Relaxed structures: P63/m Ti3Se4(10-10) on Cmc21 ZrGeTe4(010)

4 cells of Ti3Se4(10-10) on 3 of ZrGeTe4(010), with [1-21-6] along [10-1]; the film is strained by −1.1% and −4.5% in the plane and +2.0% along its normal. The learned potential PET-MAD placed the film on the substrate, for up to three pairs of terminations. DFT then relaxed up to 6 Å on each side of the interface, with the rest of the substrate held and the rest of the film rigid, and the same atoms of each slab alone.

The interface (18 Ge, 64 Se, 72 Te, 48 Ti and 18 Zr atoms), relaxed in r2SCAN+rVV10:
220
Lattice="3.9951 11.0912 0 -11.9854 0 0 0 0 56" pbc="T T F"
Te -7.984 10.726 7.43
Te -3.989 10.726 7.43
Te 0.006 10.726 7.43
Te -7.988 2.08 8.668
Te -3.993 2.08 8.668
Te 0.002 2.08 8.668
Te -5.997 8.044 9.025
Te -2.002 8.044 9.025
Te 1.993 8.044 9.025
Zr -9.986 0.023 9.551
Zr -5.991 0.023 9.551
Zr -1.996 0.023 9.551
Te -9.989 4.697 10.67
Te -5.994 4.697 10.67
Te -1.999 4.697 10.67
Ge -7.992 7.691 10.786
Ge -3.997 7.691 10.786
Ge -0.002 7.691 10.786
Ge -9.988 2.131 11.469
Ge -5.993 2.131 11.469
Ge -1.998 2.131 11.469
Te -7.987 10.258 11.588
Te -3.992 10.258 11.588
Te 0.003 10.258 11.588
Zr -7.99 5.552 12.695
Zr -3.995 5.552 12.695
Zr 0 5.552 12.695
Te -7.99 2.52 13.213
Te -3.995 2.52 13.213
Te 0 2.52 13.213
Te -5.993 7.613 13.546
Te -1.998 7.613 13.546
Te 1.998 7.613 13.546
Te -9.988 5.219 14.879
Te -5.993 5.219 14.879
Te -1.998 5.219 14.879
Te -5.993 10.764 15.472
Te -1.998 10.764 15.472
Te 1.998 10.764 15.472
Te -9.988 2.068 16.805
Te -5.993 2.068 16.805
Te -1.998 2.068 16.805
Te -7.99 8.065 17.137
Te -3.995 8.065 17.137
Te 0 8.065 17.137
Zr -7.99 0.006 17.656
Zr -3.995 0.006 17.656
Zr 0 0.006 17.656
Te -7.99 4.695 18.789
Te -3.995 4.695 18.789
Te 0 4.695 18.789
Ge -5.993 7.665 18.888
Ge -1.998 7.665 18.888
Ge 1.998 7.665 18.888
Ge -7.99 2.119 19.59
Ge -3.995 2.119 19.59
Ge 0 2.119 19.59
Te -5.993 10.241 19.689
Te -1.998 10.241 19.689
Te 1.998 10.241 19.689
Zr -5.993 5.552 20.823
Zr -1.998 5.552 20.823
Zr 1.998 5.552 20.823
Te -9.988 2.52 21.341
Te -5.993 2.52 21.341
Te -1.998 2.52 21.341
Te -7.99 7.613 21.674
Te -3.995 7.613 21.674
Te 0 7.613 21.674
Te -7.99 5.219 23.007
Te -3.995 5.219 23.007
Te 0 5.219 23.007
Te -7.99 10.764 23.599
Te -3.995 10.764 23.599
Te 0 10.764 23.599
Te -7.99 2.068 24.933
Te -3.995 2.068 24.933
Te 0 2.068 24.933
Te -5.993 8.065 25.265
Te -1.998 8.065 25.265
Te 1.998 8.065 25.265
Zr -9.993 0.005 25.782
Zr -5.997 0.001 25.75
Zr 1.997 11.082 25.773
Te -5.887 4.676 26.816
Te -2.068 4.687 26.879
Te -9.938 4.703 26.976
Ge 0.009 7.67 26.985
Ge -7.947 7.696 27.069
Ge -4.045 7.704 27.073
Ge -9.996 2.103 27.711
Ge -6.01 2.136 27.724
Ge -1.975 2.117 27.774
Te -7.999 10.265 27.793
Te -3.974 10.276 27.795
Te -0.025 10.258 27.75
Zr -0.136 5.433 28.852
Zr -7.754 5.473 28.893
Zr -4.035 5.57 28.986
Te -8.032 2.506 29.503
Te -4.014 2.487 29.515
Te 0.052 2.504 29.542
Te -5.958 7.709 29.462
Te -1.927 7.543 29.852
Te 2.141 6.509 30.574
Te 1.596 10.197 30.896
Te -5.99 4.839 31.138
Te -1.977 5.102 31.089
Ti -8.223 5.483 32.717
Ti 1.825 8.248 32.756
Ti -6.316 2.789 32.907
Ti 0.081 10.965 32.869
Se -1.993 9.738 33.23
Se -8.156 1.263 33.345
Se -10.138 4.074 33.346
Se -0.123 6.917 33.411
Se -4.333 1.969 34.172
Se -8.334 7.444 34.239
Se -6.419 4.736 34.393
Se 1.742 10.191 34.434
Ti -8.383 3.219 34.944
Ti -6.357 0.487 34.958
Ti 1.615 5.997 34.976
Ti -0.371 8.833 34.981
Se -10.16 2.007 36.481
Se -0.179 4.784 36.464
Se -2.169 7.585 36.467
Se -4.153 10.338 36.457
Se -6.769 2.285 36.741
Se -8.778 5.053 36.749
Se -0.776 10.625 36.749
Se 1.228 7.822 36.753
Se -3.755 4.428 36.95
Se -1.756 1.644 36.951
Ti -4.237 1.994 37.001
Ti -6.243 4.76 37.017
Se -5.744 7.197 36.96
Ti -8.224 7.519 36.997
Se -7.73 9.955 36.962
Ti 1.772 10.289 37.036
Ti -9.802 0.163 38.136
Ti 0.172 2.948 38.136
Ti -1.824 5.728 38.129
Ti -3.822 8.501 38.14
Ti -6.696 0.26 38.312
Ti -8.687 3.033 38.313
Ti 1.293 5.8 38.306
Ti -0.691 8.579 38.307
Ti -2.288 1.235 39.439
Ti -4.285 4.007 39.439
Ti -6.283 6.78 39.439
Ti -8.281 9.553 39.439
Se -4.769 1.569 39.477
Se -6.767 4.342 39.477
Se -8.764 7.115 39.477
Se 1.224 9.888 39.477
Se 0.262 0.92 39.69
Se -1.735 3.693 39.69
Se -3.733 6.466 39.69
Se -5.73 9.239 39.69
Se -8.337 1.194 39.972
Se -10.335 3.967 39.972
Se -0.347 6.74 39.972
Se -2.344 9.513 39.972
Ti -0.129 2.733 41.465
Ti -2.127 5.506 41.465
Ti -4.124 8.279 41.465
Ti -6.122 11.052 41.465
Se -2.166 1.294 42.097
Se -4.163 4.067 42.097
Se -6.161 6.84 42.097
Se -8.158 9.612 42.097
Se -10.325 1.913 43.037
Se -0.337 4.686 43.037
Se -2.334 7.458 43.037
Se -4.332 10.231 43.037
Ti -0.37 0.469 43.669
Ti -2.368 3.242 43.669
Ti -4.365 6.014 43.669
Ti -6.363 8.787 43.669
Se -4.112 2.05 45.282
Se -6.109 4.823 45.282
Se -8.107 7.596 45.282
Se 1.881 10.369 45.282
Se -7.613 1.733 45.437
Se -0.698 2.329 45.42
Se -9.61 4.505 45.437
Se -2.696 5.102 45.42
Se 0.378 7.278 45.437
Se -4.693 7.875 45.42
Se -1.62 10.051 45.437
Se -6.691 10.648 45.42
Ti -10.128 2.043 45.627
Ti -0.14 4.816 45.627
Ti -2.137 7.588 45.627
Ti -4.135 10.361 45.627
Ti -3.801 0.184 46.953
Ti -0.57 0.332 47.023
Ti -5.798 2.957 46.953
Ti -2.567 3.105 47.023
Ti -7.796 5.729 46.953
Ti -4.565 5.878 47.023
Ti 2.192 8.502 46.953
Ti -6.563 8.651 47.023
Ti -8.142 1.321 47.802
Ti -10.139 4.093 47.802
Ti -0.151 6.866 47.802
Ti -2.149 9.639 47.802
Se -10.611 1.663 48.158
Se -0.623 4.436 48.158
Se -2.621 7.208 48.158
Se -4.618 9.981 48.158
Se -5.731 0.928 48.596
Se -2.236 1.249 48.63
Se -7.729 3.701 48.596
Se -4.233 4.022 48.63
Se 2.259 6.474 48.596
Se -6.231 6.795 48.63
Se 0.262 9.247 48.596
Se -8.229 9.567 48.63

The strained slab of P63/m Ti3Se4(10-10) alone (64 Se and 48 Ti atoms), relaxed in r2SCAN+rVV10:
112
Lattice="3.9951 11.0912 0 -11.9854 0 0 0 0 28.8" pbc="T T F"
Ti -6.254 2.414 6.589
Ti -8.474 5.475 6.589
Ti 1.735 7.963 6.59
Ti -0.483 11.016 6.59
Se -8.293 1.22 6.858
Se -10.284 3.956 6.862
Se -0.302 6.766 6.857
Se -2.295 9.501 6.863
Se -6.385 4.651 7.753
Se 1.606 10.197 7.758
Se -4.264 1.959 7.941
Se -8.26 7.507 7.941
Ti -6.373 0.466 8.463
Ti -8.429 3.208 8.502
Ti 1.617 6.013 8.462
Ti -0.438 8.755 8.502
Se -10.183 2 10.035
Se -2.193 7.546 10.036
Se -0.19 4.776 10.057
Se -4.186 10.322 10.057
Se -6.791 2.274 10.28
Se -8.781 5.04 10.283
Se 1.199 7.82 10.28
Se -0.791 10.586 10.284
Se -1.757 1.625 10.519
Se -3.768 4.414 10.519
Ti -6.26 4.73 10.545
Se -5.752 7.17 10.519
Se -7.763 9.96 10.519
Ti 1.73 10.276 10.545
Ti -4.242 1.971 10.56
Ti -8.237 7.517 10.56
Ti -9.831 0.168 11.703
Ti 0.165 2.929 11.703
Ti -1.841 5.714 11.703
Ti -3.83 8.475 11.703
Ti -6.686 0.261 11.865
Ti -8.695 3.025 11.865
Ti 1.305 5.806 11.865
Ti -0.705 8.571 11.865
Ti -2.297 1.226 12.998
Se -4.778 1.56 13.036
Ti -4.294 3.999 12.998
Se -6.776 4.333 13.036
Ti -6.292 6.771 12.998
Se -8.773 7.106 13.036
Ti -8.29 9.544 12.998
Se 1.215 9.879 13.036
Se 0.253 0.912 13.249
Se -1.744 3.685 13.249
Se -3.742 6.457 13.249
Se -5.739 9.23 13.249
Se -8.346 1.185 13.532
Se -10.344 3.958 13.532
Se -0.356 6.731 13.532
Se -2.353 9.504 13.532
Ti -0.138 2.724 15.024
Ti -2.136 5.497 15.024
Ti -4.133 8.27 15.024
Ti -6.131 11.043 15.024
Se -2.175 1.285 15.656
Se -4.172 4.058 15.656
Se -6.17 6.831 15.656
Se -8.167 9.604 15.656
Se -10.334 1.904 16.596
Se -0.346 4.677 16.596
Se -2.344 7.449 16.596
Se -4.341 10.222 16.596
Ti -0.379 0.46 17.228
Ti -2.377 3.233 17.228
Ti -4.374 6.006 17.228
Ti -6.372 8.778 17.228
Se -4.121 2.042 18.841
Se -6.118 4.814 18.841
Se -8.116 7.587 18.841
Se 1.872 10.36 18.841
Se -7.622 1.724 18.996
Se -0.707 2.321 18.979
Se -9.619 4.497 18.996
Se -2.705 5.093 18.979
Se 0.369 7.269 18.996
Se -4.702 7.866 18.979
Se -1.629 10.042 18.996
Se -6.7 10.639 18.979
Ti -10.137 2.034 19.186
Ti -0.149 4.807 19.186
Ti -2.146 7.579 19.186
Ti -4.144 10.352 19.186
Ti -3.81 0.175 20.512
Ti -5.807 2.948 20.512
Ti -7.805 5.721 20.512
Ti 2.183 8.493 20.512
Ti -0.579 0.324 20.582
Ti -2.576 3.096 20.582
Ti -4.574 5.869 20.582
Ti -6.572 8.642 20.582
Ti -8.151 1.312 21.361
Ti -10.148 4.084 21.361
Ti -0.16 6.857 21.361
Ti -2.158 9.63 21.361
Se -10.62 1.654 21.717
Se -0.632 4.427 21.717
Se -2.63 7.199 21.717
Se -4.628 9.972 21.717
Se -5.74 0.92 22.154
Se -2.245 1.24 22.189
Se -7.738 3.693 22.154
Se -4.242 4.013 22.189
Se 2.25 6.465 22.154
Se -6.24 6.786 22.189
Se 0.253 9.238 22.154
Se -8.238 9.559 22.189

The interface (18 Ge, 64 Se, 72 Te, 48 Ti and 18 Zr atoms), relaxed in r2SCAN+rVV10:
220
Lattice="3.9951 11.0912 0 -11.9854 0 0 0 0 56" pbc="T T F"
Te -7.984 10.726 7.19
Te -3.989 10.726 7.19
Te 0.006 10.726 7.19
Te -7.988 2.08 8.427
Te -3.993 2.08 8.427
Te 0.002 2.08 8.427
Te -5.997 8.044 8.784
Te -2.002 8.044 8.784
Te 1.993 8.044 8.784
Zr -9.986 0.023 9.31
Zr -5.991 0.023 9.31
Zr -1.996 0.023 9.31
Te -9.989 4.697 10.43
Te -5.994 4.697 10.43
Te -1.999 4.697 10.43
Ge -7.992 7.691 10.546
Ge -3.997 7.691 10.546
Ge -0.002 7.691 10.546
Ge -9.988 2.131 11.229
Ge -5.993 2.131 11.229
Ge -1.998 2.131 11.229
Te -7.987 10.258 11.348
Te -3.992 10.258 11.348
Te 0.003 10.258 11.348
Zr -7.99 5.552 12.455
Zr -3.995 5.552 12.455
Zr 0 5.552 12.455
Te -7.99 2.52 12.973
Te -3.995 2.52 12.973
Te 0 2.52 12.973
Te -5.993 7.613 13.306
Te -1.998 7.613 13.306
Te 1.998 7.613 13.306
Te -9.988 5.219 14.639
Te -5.993 5.219 14.639
Te -1.998 5.219 14.639
Te -5.993 10.764 15.232
Te -1.998 10.764 15.232
Te 1.998 10.764 15.232
Te -9.988 2.068 16.565
Te -5.993 2.068 16.565
Te -1.998 2.068 16.565
Te -7.99 8.065 16.897
Te -3.995 8.065 16.897
Te 0 8.065 16.897
Zr -7.99 0.006 17.415
Zr -3.995 0.006 17.415
Zr 0 0.006 17.415
Te -7.99 4.695 18.549
Te -3.995 4.695 18.549
Te 0 4.695 18.549
Ge -5.993 7.665 18.648
Ge -1.998 7.665 18.648
Ge 1.998 7.665 18.648
Ge -7.99 2.119 19.35
Ge -3.995 2.119 19.35
Ge 0 2.119 19.35
Te -5.993 10.241 19.449
Te -1.998 10.241 19.449
Te 1.998 10.241 19.449
Zr -5.993 5.552 20.583
Zr -1.998 5.552 20.583
Zr 1.998 5.552 20.583
Te -9.988 2.52 21.101
Te -5.993 2.52 21.101
Te -1.998 2.52 21.101
Te -7.99 7.613 21.433
Te -3.995 7.613 21.433
Te 0 7.613 21.433
Te -7.99 5.219 22.767
Te -3.995 5.219 22.767
Te 0 5.219 22.767
Te -7.99 10.764 23.359
Te -3.995 10.764 23.359
Te 0 10.764 23.359
Te -7.99 2.068 24.692
Te -3.995 2.068 24.692
Te 0 2.068 24.692
Te -5.993 8.065 25.025
Te -1.998 8.065 25.025
Te 1.998 8.065 25.025
Zr -9.985 0.004 25.54
Zr -5.991 0.002 25.538
Zr -2.003 0.003 25.537
Te -9.963 4.677 26.6
Te -2.019 4.678 26.601
Te -5.982 4.68 26.666
Ge -7.997 7.68 26.769
Ge -3.987 7.682 26.768
Ge 0 7.689 26.763
Ge -9.966 2.124 27.471
Ge -5.996 2.111 27.483
Ge -2.017 2.123 27.469
Te -7.991 10.249 27.567
Te -3.987 10.249 27.571
Te 0.002 10.248 27.575
Zr -0.007 5.544 28.595
Zr -7.997 5.558 28.654
Zr -3.976 5.568 28.66
Te -0.004 2.485 29.214
Te -7.982 2.501 29.252
Te -4.001 2.511 29.253
Te -5.989 7.674 29.484
Te -1.98 7.592 29.573
Te 1.996 7.584 29.559
Te -10.021 5.072 30.668
Te -1.97 5.098 30.709
Te -5.986 5.336 30.896
Se -4.478 0.459 33.337
Se -7.948 0.153 33.365
Se -9.948 2.936 33.378
Se -6.488 3.185 33.355
Se -1.952 8.476 33.388
Se 1.513 8.797 33.371
Se 0.061 5.758 33.462
Se -8.495 6.054 33.464
Se -1.568 2.535 33.816
Se -5.57 8.078 33.825
Se -7.564 10.857 33.822
Se -3.549 5.288 33.883
Ti -6.041 5.617 33.958
Ti -2.064 0.092 34.079
Ti -4.059 2.84 34.078
Ti -8.054 8.427 34.101
Ti -9.625 1.058 34.985
Ti -6.367 1.216 35.033
Ti 0.355 3.847 34.996
Ti -8.361 4.015 35.021
Ti -1.649 6.641 35.04
Ti -3.639 9.386 34.988
Ti -0.379 9.567 35.038
Ti 1.625 6.821 35.103
Ti -2.028 2.171 36.348
Ti -6.026 7.721 36.348
Ti -4.032 4.932 36.371
Se -6.534 5.26 36.395
Ti -8.016 10.498 36.354
Se -4.559 2.467 36.462
Se -8.538 8.036 36.494
Se 1.441 10.799 36.464
Se 0.508 1.866 36.591
Se -1.494 4.633 36.601
Se -3.504 7.409 36.603
Se -5.486 10.186 36.593
Se -8.063 2.142 36.69
Se -10.055 4.91 36.713
Se -0.081 7.713 36.741
Se -2.076 10.457 36.706
Ti -9.829 0.941 38.349
Ti 0.159 3.713 38.349
Ti -1.839 6.486 38.349
Ti -3.836 9.259 38.349
Se -1.877 2.274 38.981
Se -3.875 5.047 38.981
Se -5.872 7.82 38.981
Se -7.87 10.593 38.981
Se -8.039 0.12 39.921
Se -10.037 2.893 39.921
Se -0.049 5.666 39.921
Se -2.046 8.439 39.921
Ti -0.082 1.449 40.553
Ti -2.08 4.222 40.553
Ti -4.077 6.995 40.553
Ti -6.075 9.768 40.553
Se -1.869 0.219 42.05
Se -3.867 2.992 42.05
Se -5.864 5.765 42.05
Se -7.862 8.537 42.05
Se -10.468 0.489 42.33
Se -0.48 3.261 42.33
Se -2.477 6.034 42.33
Se -4.475 8.807 42.33
Se -7.433 2.618 42.54
Se -9.431 5.391 42.54
Se 0.557 8.164 42.54
Se -1.441 10.936 42.54
Ti -7.915 0.177 42.578
Ti -9.912 2.95 42.578
Ti 0.075 5.723 42.578
Ti -1.922 8.496 42.578
Ti -3.509 1.149 43.713
Ti -5.506 3.921 43.713
Ti -7.504 6.694 43.713
Ti 2.484 9.467 43.713
Ti -0.419 1.213 43.904
Ti -2.417 3.986 43.904
Ti -4.414 6.758 43.904
Ti -6.412 9.531 43.904
Ti -8.002 2.177 44.991
Ti -10 4.949 44.991
Ti -0.012 7.722 44.991
Ti -2.01 10.495 44.991
Se -10.478 2.514 45.05
Se -0.491 5.287 45.05
Se -2.488 8.06 45.05
Se -4.486 10.833 45.05
Se -5.451 1.877 45.265
Se -7.448 4.649 45.265
Se 2.539 7.422 45.265
Se 0.542 10.195 45.265
Se -2.053 2.152 45.562
Se -4.051 4.925 45.562
Se -6.048 7.698 45.562
Se -8.046 10.471 45.562
Ti -3.83 0.932 47.073
Ti -5.827 3.705 47.073
Ti -7.825 6.477 47.073
Ti 2.163 9.25 47.073
Se -7.926 2.214 47.679
Se -9.924 4.987 47.679
Se 0.064 7.76 47.679
Se -1.934 10.532 47.679
Se -1.954 0.173 48.662
Se -3.952 2.946 48.662
Se -5.95 5.719 48.662
Se -7.947 8.491 48.662
Ti -5.885 1.576 48.899
Ti -7.882 4.349 48.899
Ti 2.106 7.122 48.899
Ti 0.108 9.895 48.899

The strained slab of P63/m Ti3Se4(10-10) alone (64 Se and 48 Ti atoms), relaxed in r2SCAN+rVV10:
112
Lattice="3.9951 11.0912 0 -11.9854 0 0 0 0 28.8" pbc="T T F"
Se -7.937 0.178 6.643
Se -4.471 0.482 6.62
Se -9.935 2.951 6.643
Se -6.469 3.254 6.62
Se 0.053 5.724 6.643
Se -8.466 6.027 6.62
Se -1.945 8.497 6.643
Se 1.522 8.8 6.62
Se -1.566 2.531 7.099
Se -3.564 5.303 7.099
Se -5.562 8.076 7.099
Se -7.559 10.849 7.099
Ti -2.056 0.089 7.35
Ti -4.053 2.862 7.35
Ti -6.051 5.634 7.35
Ti -8.048 8.407 7.35
Ti -9.627 1.08 8.25
Ti 0.361 3.852 8.25
Ti -1.637 6.625 8.25
Ti -3.634 9.398 8.25
Ti -6.364 1.255 8.295
Ti -8.362 4.028 8.295
Ti 1.626 6.801 8.295
Ti -0.371 9.573 8.295
Ti -2.026 2.176 9.621
Ti -4.023 4.948 9.621
Ti -6.021 7.721 9.621
Ti -8.018 10.494 9.621
Se -4.55 2.481 9.734
Se -6.548 5.254 9.734
Se -8.546 8.027 9.734
Se 1.442 10.8 9.734
Se 0.509 1.871 9.852
Se -1.488 4.644 9.852
Se -3.486 7.416 9.852
Se -5.483 10.189 9.852
Se -8.061 2.154 9.958
Se -10.058 4.927 9.958
Se -0.07 7.7 9.958
Se -2.068 10.473 9.958
Ti -9.818 0.95 11.606
Ti 0.17 3.723 11.606
Ti -1.828 6.496 11.606
Ti -3.825 9.269 11.606
Se -1.867 2.284 12.237
Se -3.864 5.057 12.237
Se -5.862 7.83 12.237
Se -7.859 10.602 12.237
Se -8.028 0.13 13.177
Se -10.026 2.903 13.177
Se -0.038 5.676 13.177
Se -2.035 8.448 13.177
Ti -0.071 1.459 13.809
Ti -2.069 4.232 13.809
Ti -4.066 7.004 13.809
Ti -6.064 9.777 13.809
Se -1.858 0.229 15.306
Se -3.856 3.002 15.306
Se -5.853 5.774 15.306
Se -7.851 8.547 15.306
Se -10.457 0.498 15.586
Se -0.469 3.271 15.586
Se -2.466 6.044 15.586
Se -4.464 8.816 15.586
Ti -7.904 0.187 15.834
Se -7.423 2.628 15.797
Ti -9.902 2.96 15.834
Se -9.42 5.4 15.797
Ti 0.086 5.732 15.834
Se 0.568 8.173 15.797
Ti -1.911 8.505 15.834
Se -1.43 10.946 15.797
Ti -3.498 1.158 16.969
Ti -5.495 3.931 16.969
Ti -7.493 6.704 16.969
Ti 2.495 9.477 16.969
Ti -0.408 1.222 17.161
Ti -2.406 3.995 17.161
Ti -4.404 6.768 17.161
Ti -6.401 9.541 17.161
Ti -7.992 2.186 18.247
Ti -9.989 4.959 18.247
Ti -0.002 7.732 18.247
Ti -1.999 10.505 18.247
Se -10.468 2.524 18.307
Se -0.48 5.297 18.307
Se -2.477 8.07 18.307
Se -4.475 10.842 18.307
Se -5.44 1.886 18.521
Se -7.438 4.659 18.521
Se 2.55 7.432 18.521
Se 0.553 10.205 18.521
Se -2.042 2.162 18.819
Se -4.04 4.935 18.819
Se -6.037 7.707 18.819
Se -8.035 10.48 18.819
Ti -3.819 0.941 20.33
Ti -5.816 3.714 20.33
Ti -7.814 6.487 20.33
Ti 2.174 9.26 20.33
Se -7.916 2.224 20.935
Se -9.913 4.996 20.935
Se 0.075 7.769 20.935
Se -1.923 10.542 20.935
Se -1.944 0.183 21.919
Se -3.941 2.955 21.919
Se -5.939 5.728 21.919
Se -7.936 8.501 21.919
Ti -5.874 1.586 22.155
Ti -7.872 4.359 22.155
Ti 2.116 7.132 22.155
Ti 0.119 9.904 22.155

The interface (18 Ge, 64 Se, 72 Te, 48 Ti and 18 Zr atoms), relaxed in r2SCAN+rVV10:
220
Lattice="3.9951 11.0912 0 -11.9854 0 0 0 0 57.6" pbc="T T F"
Te -7.984 10.726 6.662
Te -3.989 10.726 6.662
Te 0.006 10.726 6.662
Te -7.988 2.08 7.9
Te -3.993 2.08 7.9
Te 0.002 2.08 7.9
Te -5.997 8.044 8.256
Te -2.002 8.044 8.256
Te 1.993 8.044 8.256
Zr -9.986 0.023 8.782
Zr -5.991 0.023 8.782
Zr -1.996 0.023 8.782
Te -9.989 4.697 9.902
Te -5.994 4.697 9.902
Te -1.999 4.697 9.902
Ge -7.992 7.691 10.018
Ge -3.997 7.691 10.018
Ge -0.002 7.691 10.018
Ge -9.988 2.131 10.701
Ge -5.993 2.131 10.701
Ge -1.998 2.131 10.701
Te -7.987 10.258 10.82
Te -3.992 10.258 10.82
Te 0.003 10.258 10.82
Zr -7.99 5.552 11.927
Zr -3.995 5.552 11.927
Zr 0 5.552 11.927
Te -7.99 2.52 12.445
Te -3.995 2.52 12.445
Te 0 2.52 12.445
Te -5.993 7.613 12.778
Te -1.998 7.613 12.778
Te 1.998 7.613 12.778
Te -9.988 5.219 14.111
Te -5.993 5.219 14.111
Te -1.998 5.219 14.111
Te -5.993 10.764 14.704
Te -1.998 10.764 14.704
Te 1.998 10.764 14.704
Te -9.988 2.068 16.037
Te -5.993 2.068 16.037
Te -1.998 2.068 16.037
Te -7.99 8.065 16.369
Te -3.995 8.065 16.369
Te 0 8.065 16.369
Zr -7.99 0.006 16.887
Zr -3.995 0.006 16.887
Zr 0 0.006 16.887
Te -7.99 4.695 18.021
Te -3.995 4.695 18.021
Te 0 4.695 18.021
Ge -5.993 7.665 18.12
Ge -1.998 7.665 18.12
Ge 1.998 7.665 18.12
Ge -7.99 2.119 18.822
Ge -3.995 2.119 18.822
Ge 0 2.119 18.822
Te -5.993 10.241 18.921
Te -1.998 10.241 18.921
Te 1.998 10.241 18.921
Zr -5.993 5.552 20.055
Zr -1.998 5.552 20.055
Zr 1.998 5.552 20.055
Te -9.988 2.52 20.573
Te -5.993 2.52 20.573
Te -1.998 2.52 20.573
Te -7.99 7.613 20.905
Te -3.995 7.613 20.905
Te 0 7.613 20.905
Te -7.99 5.219 22.239
Te -3.995 5.219 22.239
Te 0 5.219 22.239
Te -7.99 10.764 22.831
Te -3.995 10.764 22.831
Te 0 10.764 22.831
Te -7.99 2.068 24.165
Te -3.995 2.068 24.165
Te 0 2.068 24.165
Te -5.993 8.065 24.497
Te -1.998 8.065 24.497
Te 1.998 8.065 24.497
Zr -9.987 0.006 25.015
Zr -5.991 0.005 25.012
Zr -1.998 0.004 25.013
Te -9.98 4.69 26.124
Te -5.984 4.693 26.127
Te -1.987 4.689 26.121
Ge -7.991 7.676 26.248
Ge -3.992 7.682 26.245
Ge 0.002 7.681 26.247
Ge -9.98 2.127 26.959
Ge -5.991 2.127 26.954
Ge -1.999 2.124 26.951
Te -7.988 10.249 27.042
Te -3.988 10.251 27.042
Te 0.002 10.25 27.046
Zr -3.979 5.566 28.144
Zr -7.986 5.557 28.154
Zr 0.001 5.559 28.15
Te -7.983 2.512 28.717
Te -3.992 2.517 28.708
Te -0.001 2.512 28.709
Te -5.98 7.636 28.992
Te 2.003 7.606 29.047
Te -1.986 7.617 29.063
Te -9.999 5.17 30.281
Te -5.969 5.245 30.301
Te -1.991 5.194 30.321
Se -4.76 1.276 32.452
Se 0.54 8.947 32.571
Se -7.731 3.428 32.686
Se -8.086 7.255 32.675
Ti -6.057 2.492 34.114
Ti 0.024 10.743 34.08
Ti -7.893 5.351 34.202
Ti 2.145 8.063 34.174
Se -7.628 1.314 35.615
Se -9.623 4.177 35.624
Se 0.422 6.877 35.604
Se -1.647 9.676 35.582
Se -4.171 1.653 35.825
Se -6.106 4.446 35.76
Se 1.86 10.021 35.761
Se -8.189 7.189 35.951
Se -11.185 0.983 36.063
Se -1.175 3.769 36.065
Se -3.191 6.522 36.062
Se -5.18 9.301 36.074
Ti -1.662 1.361 36.307
Ti -3.626 4.087 36.313
Ti -5.667 6.894 36.297
Ti -7.632 9.631 36.296
Ti -9.264 2.3 37.271
Ti 0.727 5.068 37.306
Ti -1.254 7.832 37.258
Ti -3.252 10.6 37.295
Ti -6.135 2.378 37.409
Ti 1.846 7.952 37.445
Ti -0.14 10.685 37.405
Ti -8.106 5.13 37.45
Ti -11.703 0.571 38.575
Ti -1.729 3.339 38.56
Ti -3.711 6.111 38.575
Ti -5.713 8.884 38.575
Se -2.232 0.879 38.691
Se -4.236 3.656 38.698
Se -6.215 6.424 38.701
Se -8.223 9.214 38.701
Se -9.169 0.266 38.821
Se 0.816 3.033 38.828
Se -1.182 5.812 38.826
Se -3.17 8.574 38.822
Se -5.774 0.542 39.101
Se -7.771 3.315 39.101
Se -9.769 6.087 39.101
Se 0.219 8.86 39.101
Ti -9.551 2.081 40.594
Ti 0.437 4.854 40.594
Ti -1.561 7.626 40.594
Ti -3.559 10.399 40.594
Se -11.588 0.642 41.225
Se -1.6 3.414 41.225
Se -3.597 6.187 41.225
Se -5.595 8.96 41.225
Se -7.761 1.26 42.165
Se -9.759 4.033 42.165
Se 0.229 6.806 42.165
Se -1.769 9.579 42.165
Ti 0.195 2.589 42.797
Ti -1.802 5.362 42.797
Ti -3.8 8.135 42.797
Ti -5.797 10.908 42.797
Se -1.592 1.359 44.295
Se -3.589 4.132 44.295
Se -5.587 6.905 44.295
Se -7.584 9.678 44.295
Se -10.19 1.629 44.574
Se -0.202 4.401 44.574
Se -2.2 7.174 44.574
Se -4.197 9.947 44.574
Se -5.158 0.985 44.785
Se -7.156 3.758 44.785
Se -9.153 6.531 44.785
Se 0.834 9.304 44.785
Ti -7.653 1.319 44.852
Ti -9.65 4.092 44.852
Ti 0.337 6.865 44.852
Ti -1.66 9.638 44.852
Ti -3.226 2.3 46.004
Ti -5.224 5.073 46.004
Ti -7.221 7.846 46.004
Ti 2.767 10.619 46.004
Ti -0.134 2.355 46.127
Ti -2.132 5.128 46.127
Ti -4.129 7.9 46.127
Ti -6.127 10.673 46.127
Ti -5.747 0.537 47.102
Ti -7.745 3.31 47.102
Ti -9.742 6.083 47.102
Ti 0.245 8.856 47.102
Se -8.198 0.892 47.372
Se -10.196 3.665 47.372
Se -0.208 6.438 47.372
Se -2.206 9.211 47.372
Se -3.257 0.199 47.663
Se -5.255 2.971 47.663
Se -7.252 5.744 47.663
Se 2.736 8.517 47.663
Se -11.695 0.563 47.823
Se -1.707 3.336 47.823
Se -3.705 6.108 47.823
Se -5.702 8.881 47.823
Ti -3.343 2.223 49.288
Ti -5.34 4.996 49.288
Ti -7.338 7.769 49.288
Ti 2.65 10.541 49.288
Se -2.138 0.99 50.969
Se -4.136 3.763 50.969
Se -6.133 6.536 50.969
Se -8.131 9.309 50.969
